Relaxed structures from a DFT study of Al(N(CH3)2)2F adsorbed on Al-terminated Al3Ti(110)

They can include metastable forms and reference structures, such as a clean host or a free molecule. Learned potentials proposed many of the starting structures, and made any amorphous part.

A slab (Al67C4FH12N2Ti18), relaxed in rev-vdW-DF2 with the first 48 atoms held:
104
Lattice="10.842 0 0 -2.7105 12.9145 0 0 0 25" pbc="T T F"
Al 1.355 2.152 6
Al 4.066 2.152 6
Al 6.776 2.152 6
Al 9.487 2.152 6
Al -1.355 6.457 6
Al 1.355 6.457 6
Al 4.066 6.457 6
Al 6.776 6.457 6
Al -1.355 10.762 6
Al 1.355 10.762 6
Al 4.066 10.762 6
Al 6.776 10.762 6
Al 0 0 7.355
Ti 2.711 0 7.355
Al 5.421 0 7.355
Ti 8.132 0 7.355
Ti 0 4.305 7.355
Al 2.71 4.305 7.355
Ti 5.421 4.305 7.355
Al 8.132 4.305 7.355
Al 0 8.61 7.355
Ti 2.711 8.61 7.355
Al 5.421 8.61 7.355
Ti 8.131 8.61 7.355
Al 1.355 2.152 8.71
Al 4.066 2.152 8.71
Al 6.776 2.152 8.71
Al 9.487 2.152 8.71
Al -1.355 6.457 8.71
Al 1.355 6.457 8.71
Al 4.066 6.457 8.71
Al 6.776 6.457 8.71
Al -1.355 10.762 8.71
Al 1.355 10.762 8.71
Al 4.066 10.762 8.71
Al 6.776 10.762 8.71
Ti 0 0 10.066
Al 2.711 0 10.066
Ti 5.421 0 10.066
Al 8.132 0 10.066
Al 0 4.305 10.066
Ti 2.71 4.305 10.066
Al 5.421 4.305 10.066
Ti 8.132 4.305 10.066
Ti 0 8.61 10.066
Al 2.711 8.61 10.066
Ti 5.421 8.61 10.066
Al 8.131 8.61 10.066
Al 1.355 2.149 11.441
Al 4.07 2.139 11.382
Al 6.776 2.152 11.375
Al 9.482 2.159 11.392
Al 1.357 6.458 11.367
Al 4.067 6.462 11.4
Al 6.776 6.466 11.386
Al -1.356 10.761 11.419
Al 1.35 10.757 11.412
Al 4.065 10.76 11.409
Al 6.778 10.767 11.414
Al -1.35 6.459 11.453
Ti 0.009 4.299 12.738
Ti 2.711 0.008 12.8
Ti 8.122 0.014 12.781
Ti 5.424 4.304 12.76
Ti 2.705 8.602 12.783
Ti 8.124 8.598 12.807
Al 2.734 4.261 12.882
Al 8.13 4.33 12.917
Al 2.702 12.882 12.942
Al -0.013 8.563 13.027
Al 5.413 8.624 12.957
Al 0.009 0.068 13.06
Al 4.082 2.132 14.011
Al 6.723 2.139 13.997
Al 1.384 6.403 13.957
Al 4.066 6.451 14.04
Al 6.75 6.473 14.019
Al 9.393 2.13 14.08
Al -1.363 10.762 14.07
Al 1.342 10.76 14.064
Al 4.063 10.764 14.066
Al 6.774 10.768 14.064
Al 1.41 2.252 14.238
Al 9.467 6.406 14.262
Al -0.217 4.132 15.421
F 9.372 2.837 15.87
H 2.674 4.564 15.973
N 1.218 3.026 16.189
N -1.096 5.693 16.219
H 7.832 4.774 16.377
H 0.716 6.78 16.523
C 2.406 3.755 16.67
H 0.063 1.345 16.826
H 3.279 3.081 16.758
C 8.488 5.439 16.956
C -0.25 6.597 17.026
H 7.953 6.388 17.137
C 0.904 1.959 17.169
H -0.743 7.574 17.168
H 1.784 1.304 17.296
H 2.216 4.194 17.667
H 8.692 4.963 17.931
H -0.044 6.162 18.021
H 0.648 2.387 18.154

A slab (Al67C4FH12N2Ti18), relaxed in rev-vdW-DF2 with the first 48 atoms held:
104
Lattice="10.842 0 0 -2.7105 12.9145 0 0 0 25" pbc="T T F"
Al 1.355 2.152 6
Al 4.066 2.152 6
Al 6.776 2.152 6
Al 9.487 2.152 6
Al -1.355 6.457 6
Al 1.355 6.457 6
Al 4.066 6.457 6
Al 6.776 6.457 6
Al -1.355 10.762 6
Al 1.355 10.762 6
Al 4.066 10.762 6
Al 6.776 10.762 6
Al 0 0 7.355
Ti 2.711 0 7.355
Al 5.421 0 7.355
Ti 8.132 0 7.355
Ti 0 4.305 7.355
Al 2.71 4.305 7.355
Ti 5.421 4.305 7.355
Al 8.132 4.305 7.355
Al 0 8.61 7.355
Ti 2.711 8.61 7.355
Al 5.421 8.61 7.355
Ti 8.131 8.61 7.355
Al 1.355 2.152 8.71
Al 4.066 2.152 8.71
Al 6.776 2.152 8.71
Al 9.487 2.152 8.71
Al -1.355 6.457 8.71
Al 1.355 6.457 8.71
Al 4.066 6.457 8.71
Al 6.776 6.457 8.71
Al -1.355 10.762 8.71
Al 1.355 10.762 8.71
Al 4.066 10.762 8.71
Al 6.776 10.762 8.71
Ti 0 0 10.066
Al 2.711 0 10.066
Ti 5.421 0 10.066
Al 8.132 0 10.066
Al 0 4.305 10.066
Ti 2.71 4.305 10.066
Al 5.421 4.305 10.066
Ti 8.132 4.305 10.066
Ti 0 8.61 10.066
Al 2.711 8.61 10.066
Ti 5.421 8.61 10.066
Al 8.131 8.61 10.066
Al 1.352 2.147 11.407
Al 4.064 2.153 11.369
Al 6.771 2.159 11.449
Al 9.484 2.151 11.369
Al 1.352 6.462 11.405
Al 4.064 6.457 11.367
Al 6.771 6.451 11.45
Al 9.483 6.458 11.37
Al -1.35 10.76 11.411
Al 1.362 10.768 11.409
Al 4.071 10.763 11.412
Al 6.779 10.757 11.413
Ti 2.714 0.003 12.779
Ti 8.143 0.006 12.786
Ti -0.01 4.305 12.765
Ti 5.396 4.305 12.801
Ti 2.714 8.612 12.78
Ti 8.144 8.598 12.785
Al 2.673 4.303 12.907
Al 5.43 0.04 12.993
Al 8.117 4.306 12.977
Al 0.013 8.633 12.952
Al 5.429 8.573 12.996
Al -2.698 12.89 12.955
Al 9.521 2.127 13.983
Al 4.025 2.19 13.972
Al 4.027 6.42 13.969
Al -1.32 6.481 13.984
Al 1.352 2.155 14.06
Al 1.353 6.455 14.057
Al -1.351 10.757 14.068
Al 1.366 10.767 14.062
Al 4.077 10.772 14.064
Al 6.781 10.753 14.067
Al 6.804 2.145 14.231
Al 6.804 6.467 14.233
Al 5.655 4.306 15.646
N 6.626 2.63 16.178
N 6.622 5.984 16.18
H 4.729 1.665 16.434
H 8.642 3.287 16.388
H 8.64 5.335 16.397
H 4.722 6.944 16.429
F 4.34 4.304 16.729
H 6.141 0.692 16.934
C 5.72 1.714 16.914
C 7.904 2.667 16.916
C 7.898 5.952 16.922
C 5.712 6.899 16.912
H 6.13 7.921 16.931
H 8.324 1.649 17.009
H 8.314 6.972 17.017
H 5.566 2.066 17.947
H 7.764 3.075 17.933
H 7.756 5.543 17.938
H 5.556 6.548 17.945
